Relaxed structures from a DFT study of a free-standing (001) film of 2 cation layers cut from polar orthorhombic (Pca21) HfO2; polar axis c, with 2 H2O taken up on each face per 26 Å² cell, faces named by its polarization as cut

They can include metastable forms, forms that only their symmetry keeps from distorting, and reference structures, such as a clean host or a free molecule. Many lattices were held, and may come from another functional. Learned potentials proposed many of the starting structures, and made any amorphous part.

A film (8 H, 4 Hf and 12 O atoms), relaxed in r2SCAN+rVV10:
24
Lattice="5.0147 0 0 0 5.2247 0 0 0 21" pbc="T T F"
H 2.432 1.127 6.989
H 2.578 3.74 6.989
O 2.162 1.444 7.853
O 2.847 4.057 7.853
H 0.943 2.575 7.973
H 4.066 5.187 7.974
O 4.694 0.669 8.244
O 0.315 3.281 8.243
Hf 3.655 2.362 9.141
Hf 1.355 4.974 9.141
O 2.638 0.848 10.266
O 2.371 3.46 10.265
O 4.878 1.955 10.734
O 0.131 4.567 10.734
Hf 3.862 0.44 11.859
Hf 1.148 3.053 11.859
O 2.822 2.133 12.757
O 2.188 4.745 12.758
H 1.559 0.227 13.026
H 3.451 2.839 13.026
O 0.34 1.359 13.145
O 4.67 3.971 13.145
H 0.072 1.673 14.011
H 4.937 4.285 14.011

A film (8 H, 4 Hf and 12 O atoms), relaxed in r2SCAN+rVV10:
24
Lattice="5.0147 0 0 0 5.2247 0 0 0 20.6" pbc="T T F"
H 2.429 1.372 7.021
H 4.935 1.412 7.02
H 1.373 3.018 7.689
H 3.881 4.993 7.69
O 2.878 1.067 7.815
O 0.37 1.718 7.813
O 2.076 3.65 7.964
O 4.584 4.361 7.963
Hf 1.222 0.056 9.043
Hf 3.73 2.732 9.043
O 2.291 1.386 10.242
O 4.799 1.401 10.24
O 0.235 4.006 10.358
O 2.743 4.006 10.357
Hf 3.807 0.121 11.553
Hf 1.299 2.667 11.552
O 0.442 1.039 12.634
O 2.95 1.752 12.633
O 4.66 3.679 12.781
O 2.152 4.336 12.778
H 1.145 0.404 12.902
H 3.653 2.386 12.904
H 0.086 3.982 13.58
H 2.592 4.034 13.577

A film (8 H, 4 Hf and 12 O atoms), relaxed in r2SCAN+rVV10:
24
Lattice="5.0147 0 0 0 5.2247 0 0 0 21.1" pbc="T T F"
H 2.56 3.774 7.017
H 4.98 3.586 7.441
H 1.43 1.987 7.871
O 2.896 3.968 7.895
O 2.171 1.348 7.971
H 4.028 5.192 8.027
O 4.713 0.612 8.306
O 0.346 3.243 8.256
Hf 3.644 2.272 9.193
Hf 1.416 4.96 9.212
O 2.394 3.412 10.299
O 2.7 0.786 10.378
O 4.935 1.93 10.772
O 0.198 4.549 10.814
Hf 3.942 0.417 11.95
Hf 1.201 3.023 11.913
O 2.891 2.115 12.817
O 2.264 4.706 12.827
H 1.64 0.194 13.084
H 3.505 2.822 13.109
O 0.417 1.342 13.212
O 4.748 3.947 13.232
H 0.159 1.677 14.074
H 0.039 4.268 14.083
